Relaxed structures: Cc BiScO3(010) on Pnma LaInO3(100)

1 cell of BiScO3(010) on 2 of LaInO3(100), with [001] along [01-1]; the film is strained by +2.2% and −2.0% in the plane and +0.5% along its normal. The learned potential PET-MAD placed the film on the substrate, for up to three pairs of terminations. DFT then relaxed up to 6 Å on each side of the interface, with the rest of the substrate held and the rest of the film rigid, and the same atoms of each slab alone.

The interface (28 Bi, 28 In, 28 La, 168 O and 28 Sc atoms), relaxed in r2SCAN+rVV10:
280
Lattice="5.7234 8.2268 0 -5.7234 8.2268 0 0 0 53.76" pbc="T T F"
O -1.945 3.973 6.704
O -1.944 8.369 6.706
O 3.78 8.369 6.706
O -1.945 12.199 6.704
O 0.653 2.057 7.298
O 0.653 10.284 7.298
La -2.712 6.172 7.364
La 3.011 6.172 7.364
In -0.087 4.004 7.646
In -0.085 8.337 7.646
In 5.638 8.337 7.646
In -0.087 12.231 7.646
O -0.41 6.168 7.739
O -0.41 14.395 7.739
La -2.792 10.286 7.77
La 2.931 10.286 7.77
O 1.694 4.598 8.712
O -4.031 7.744 8.712
O 1.693 7.744 8.712
O 1.694 12.825 8.712
O -1.068 3.676 9.495
O -1.064 8.655 9.499
O 4.659 8.655 9.499
O -1.068 11.902 9.495
La 0.122 6.171 10.192
O -3.508 10.283 10.231
O 2.215 10.283 10.231
La 0.122 14.398 10.192
In 2.839 4.093 10.531
In -2.885 8.248 10.53
In 2.839 8.248 10.53
In 2.838 12.319 10.531
O -2.259 6.17 10.701
O 3.464 6.17 10.701
La -0.087 2.055 10.906
La -0.087 10.282 10.906
O 1.121 4.61 11.731
O -4.603 7.731 11.731
O 1.121 7.731 11.731
O 1.121 12.836 11.731
O -1.741 3.617 12.344
O -1.741 8.723 12.344
O 3.982 8.723 12.344
O -1.741 11.844 12.344
La -2.951 6.17 13.204
La 2.772 6.17 13.204
O 0.654 2.057 13.252
O 0.654 10.284 13.252
In 0 0 13.523
In 0 4.113 13.523
In 0 8.227 13.523
In 0 12.34 13.523
O -0.654 6.17 13.793
La -2.772 10.284 13.841
La 2.951 10.283 13.841
O -0.654 14.397 13.793
O 1.741 4.61 14.702
O -3.982 7.731 14.702
O 1.741 7.731 14.702
O 1.741 12.836 14.702
O -1.121 3.617 15.314
O -1.121 8.723 15.314
O 4.603 8.723 15.314
O -1.121 11.844 15.314
La 0.089 6.17 16.175
O -3.516 10.283 16.222
O 2.208 10.284 16.222
La 0.089 14.397 16.175
In -2.862 4.113 16.493
In 2.862 4.113 16.493
In -2.862 8.227 16.493
In 2.862 8.227 16.493
La -0.089 2.057 16.811
O -2.208 6.17 16.763
O 3.516 6.17 16.763
La -0.089 10.284 16.811
O 1.121 4.61 17.672
O -4.603 7.731 17.672
O 1.121 7.731 17.672
O 1.121 12.836 17.672
O -1.741 3.617 18.284
O -1.741 8.723 18.284
O 3.982 8.723 18.284
O -1.741 11.844 18.284
La -2.951 6.17 19.145
La 2.772 6.17 19.145
O 0.654 2.057 19.193
O 0.654 10.284 19.193
In 0 0 19.463
In 0 4.113 19.463
In 0 8.227 19.463
In 0 12.34 19.463
O -0.654 6.17 19.734
O -0.654 14.397 19.734
La -2.772 10.284 19.781
La 2.951 10.283 19.781
O 1.741 4.61 20.642
O -3.982 7.731 20.642
O 1.741 7.731 20.642
O 1.741 12.836 20.642
O -1.124 3.621 21.243
O -1.137 8.709 21.225
O -1.126 11.839 21.234
O 4.605 8.701 21.254
La 0.083 6.169 22.129
La 0.093 14.417 22.101
O -3.501 10.289 22.202
O 2.234 10.279 22.186
In -2.855 4.116 22.426
In 2.873 4.131 22.423
In -2.867 8.221 22.422
In 2.866 8.212 22.439
O -2.222 6.17 22.693
La -0.097 10.234 22.719
La -0.099 2.065 22.754
O 3.527 6.17 22.759
O 1.131 4.604 23.604
O -4.605 7.746 23.611
O 1.128 7.723 23.62
O 1.159 12.89 23.609
O -1.733 3.634 24.218
O -1.703 8.711 24.162
O 4.012 8.7 24.216
O -1.678 11.838 24.16
O 0.564 2.072 25.122
La -2.932 6.184 25.08
La 2.707 6.188 25.127
O 0.653 10.27 25.086
In 0.055 12.293 25.31
In -0.002 4.171 25.426
In -5.699 8.233 25.423
In -0.016 8.219 25.454
O -0.647 6.187 25.62
La -2.851 10.305 25.575
La 2.947 10.249 25.664
O -0.588 14.396 25.747
O 1.872 4.411 26.432
O -3.901 7.843 26.5
O 1.88 8.018 26.474
O 1.805 12.661 26.573
O -1.309 8.883 27.047
O -1.086 12.095 27.141
O -1.164 3.552 27.172
O 4.578 8.805 27.17
Bi -0.314 14.032 27.897
O -3.603 10.3 28.005
O 3.328 6.142 28.216
Sc -2.951 8.301 28.247
Sc 2.716 4.092 28.296
Sc 2.83 8.155 28.29
Sc 2.82 12.352 28.304
Bi -0.164 2.112 28.459
O 2.428 10.288 28.526
O -2.386 6.205 28.626
Bi -0.036 6.193 28.628
Bi -0.251 10.223 28.616
O 1.062 4.41 29.445
O 1.133 7.863 29.433
O -1.545 8.837 29.732
O -1.521 11.862 29.718
O -4.31 7.846 29.84
O 1.382 12.859 29.775
O -1.649 3.629 29.95
O 4.031 8.586 29.989
Bi -3.134 6.223 30.722
O -0.578 6.205 30.773
Bi 2.833 10.235 30.844
O 0.498 10.278 30.926
Sc -0.1 4.17 31.218
Sc 5.638 8.23 31.237
Sc -0.095 8.255 31.186
Sc -0.095 12.28 31.187
O 0.382 2.081 31.532
Bi -2.782 10.271 31.519
Bi 2.72 6.209 31.556
O -0.583 14.387 31.564
O 1.478 4.649 32.436
O 1.545 7.876 32.391
O -1.63 8.611 32.489
O -1.578 11.805 32.515
O -1.358 3.772 32.843
O -4.483 7.708 32.815
O 4.293 8.794 32.778
O 1.206 12.697 32.822
Bi -0.2 2.105 33.714
O 3.286 6.189 33.692
O -3.44 10.289 33.694
Bi 0.044 14.347 33.724
Sc 2.782 4.12 34.048
Sc -2.945 8.239 34.088
Sc 2.779 8.237 34.077
Sc 2.782 12.346 34.119
Bi 0.039 6.128 34.444
O -2.434 6.188 34.472
Bi -0.196 10.328 34.451
O 2.28 10.291 34.472
O 1.2 4.47 35.339
O 1.238 7.714 35.35
O -1.355 11.999 35.321
O -1.423 8.782 35.381
O -1.622 3.594 35.725
O 4.068 8.583 35.732
O 1.431 12.908 35.689
O -4.22 7.885 35.754
Bi -3.062 6.218 36.624
O -0.578 6.176 36.604
Bi 2.906 10.233 36.634
O 0.424 10.302 36.603
Sc -0.083 4.125 36.998
Sc -0.08 8.233 36.959
Sc 5.644 8.232 37.03
Sc -0.083 12.351 36.987
O 0.427 2.074 37.383
Bi 2.665 6.214 37.361
Bi -2.822 10.241 37.355
O -0.581 14.404 37.383
O 1.507 7.886 38.231
O -1.661 8.583 38.249
O 1.439 4.668 38.291
O -1.623 11.827 38.26
O -4.483 7.708 38.636
O 4.293 8.794 38.599
O 1.206 12.697 38.643
O -1.358 3.772 38.664
Bi -0.2 2.105 39.535
O 3.286 6.189 39.513
O -3.44 10.289 39.515
Bi 0.044 14.347 39.545
Sc 2.782 4.12 39.869
Sc -2.945 8.239 39.909
Sc 2.779 8.237 39.898
Sc 2.782 12.346 39.94
Bi 0.039 6.128 40.265
O -2.434 6.188 40.293
Bi -0.196 10.328 40.272
O 2.28 10.291 40.293
O -1.355 11.999 41.141
O 1.2 4.47 41.16
O 1.238 7.714 41.17
O -1.423 8.782 41.202
O -1.622 3.594 41.546
O 1.431 12.908 41.51
O -4.22 7.885 41.574
O 4.068 8.583 41.553
Bi -3.063 6.205 42.398
O -0.645 6.198 42.377
O 0.363 10.318 42.415
Bi 2.881 10.209 42.49
Sc -0.06 8.234 42.75
Sc -0.127 4.197 42.843
Sc -0.097 12.36 42.789
Sc 5.622 8.261 42.882
O 0.565 2.168 43.199
Bi -2.816 10.307 43.153
Bi 2.783 6.177 43.291
O -0.238 14.467 43.279
O -1.926 12.214 43.818
O 1.627 8.079 43.888
O -1.608 8.535 44.112
O 1.203 5.064 44.281
O 4.269 8.966 44.324
O -1.315 3.77 44.486
O 1.099 12.39 44.455
O -4.741 8.115 44.895
Bi 0.059 1.995 45.329
O 3.434 6.323 45.346
O -3.324 10.409 45.255
Bi 0.226 14.232 45.442
Sc 2.745 12.187 45.53
Sc 2.636 8.415 45.592
Sc -2.808 8.028 45.678
Sc -2.747 12.391 45.839
O -3.201 6.012 45.952
Bi 0.194 5.909 46.169
Bi -0.274 9.997 46.184
O 2.48 10.348 46.211
O 1.179 7.649 46.679
O -1.028 11.9 46.679
O 1.393 4.496 46.993
O -1.702 8.789 47.068

The strained slab of Cc BiScO3(010) alone (28 Bi, 84 O and 28 Sc atoms), relaxed in r2SCAN+rVV10:
140
Lattice="5.7234 8.2268 0 -5.7234 8.2268 0 0 0 33.6" pbc="T T F"
O 4.09 8.793 6.741
O 1.398 12.734 6.803
O -4.504 7.65 7.094
O -1.007 3.656 7.151
O -3.284 10.366 7.604
Bi 0.221 14.16 7.638
Bi -0.247 1.776 7.673
O 2.554 6.038 7.851
Sc -2.742 4.162 7.958
Sc 2.931 8.061 8.104
Sc 2.749 3.992 8.247
Sc -3.065 8.416 8.195
Bi 0.217 6.029 8.357
O -2.271 6.321 8.447
Bi 0.053 10.233 8.447
O 2.399 10.411 8.529
O 0.998 8.123 8.905
O -1.29 12.017 9.259
O 1.126 4.2 9.359
O -1.445 8.971 9.439
O 1.231 13.304 9.513
O 4.119 8.558 9.675
O -4.085 8.059 9.9
O -1.916 3.977 9.973
Bi -2.922 6.188 10.498
O -0.237 6.252 10.51
Bi 2.897 10.308 10.639
O 0.559 10.415 10.569
Sc -0.078 8.279 10.888
Sc -0.118 12.442 10.929
Sc -0.096 4.135 11.01
Sc 5.665 8.237 11.04
Bi -2.843 10.219 11.314
O 0.37 2.094 11.37
Bi 2.659 6.187 11.398
O -0.647 14.439 11.402
O 1.554 7.95 12.14
O -1.609 8.616 12.229
O -1.654 11.885 12.184
O 1.399 4.685 12.328
O -1.363 3.771 12.647
O -4.488 7.706 12.618
O 4.288 8.793 12.582
O 1.201 12.695 12.625
Bi -0.205 2.104 13.517
O 3.281 6.187 13.496
O -3.445 10.288 13.497
Bi 0.04 14.345 13.527
Sc 2.777 4.119 13.852
Sc -2.949 8.238 13.891
Sc 2.774 8.236 13.88
Sc 2.778 12.345 13.923
Bi 0.035 6.127 14.248
O -2.439 6.186 14.276
Bi -0.201 10.326 14.255
O 2.276 10.29 14.276
O 1.196 4.469 15.142
O -1.359 11.998 15.124
O 1.234 7.713 15.153
O -1.427 8.781 15.184
O -1.626 3.593 15.529
O 4.063 8.582 15.536
O 1.426 12.907 15.492
O -4.225 7.884 15.557
Bi -3.067 6.217 16.428
O -0.583 6.175 16.408
Bi 2.902 10.232 16.438
O 0.419 10.301 16.406
Sc -0.087 4.124 16.802
Sc -0.085 8.232 16.762
Sc 5.639 8.231 16.833
Sc -0.088 12.35 16.791
O 0.423 2.073 17.186
Bi 2.661 6.213 17.165
Bi -2.827 10.24 17.158
O -0.586 14.403 17.186
O 1.502 7.885 18.035
O 1.435 4.667 18.095
O -1.666 8.582 18.053
O -1.628 11.826 18.064
O -4.488 7.706 18.439
O 4.288 8.793 18.403
O 1.201 12.695 18.446
O -1.363 3.771 18.468
Bi -0.205 2.104 19.338
O 3.281 6.187 19.317
O -3.445 10.288 19.318
Bi 0.04 14.345 19.348
Sc 2.777 4.119 19.673
Sc -2.949 8.238 19.712
Sc 2.774 8.236 19.701
Sc 2.778 12.345 19.744
Bi 0.035 6.127 20.069
O -2.439 6.186 20.097
Bi -0.201 10.326 20.076
O 2.276 10.29 20.096
O -1.359 11.998 20.945
O 1.196 4.469 20.963
O 1.234 7.713 20.974
O -1.427 8.781 21.005
O -1.626 3.593 21.35
O 1.426 12.907 21.313
O -4.225 7.884 21.378
O 4.063 8.582 21.357
Bi -3.068 6.204 22.202
O -0.649 6.197 22.181
O 0.359 10.317 22.219
Bi 2.877 10.208 22.293
Sc -0.132 4.196 22.646
Sc -0.065 8.233 22.553
Sc -0.101 12.359 22.592
Sc 5.617 8.26 22.686
O 0.56 2.167 23.002
Bi -2.821 10.306 22.956
Bi 2.779 6.176 23.095
O -0.242 14.466 23.082
O -1.931 12.213 23.622
O 1.622 8.078 23.692
O -1.612 8.534 23.916
O 1.198 5.063 24.084
O 4.264 8.965 24.128
O -1.319 3.769 24.29
O 1.094 12.389 24.258
O -4.745 8.114 24.699
Bi 0.055 1.994 25.133
O 3.429 6.322 25.149
O -3.329 10.408 25.058
Bi 0.221 14.231 25.245
Sc 2.741 12.186 25.333
Sc 2.632 8.414 25.395
Sc -2.812 8.027 25.481
Sc -2.752 12.39 25.642
O -3.206 6.011 25.756
Bi 0.19 5.908 25.972
Bi -0.278 9.996 25.988
O 2.475 10.347 26.015
O 1.175 7.647 26.483
O -1.032 11.899 26.482
O 1.388 4.495 26.797
O -1.707 8.788 26.872
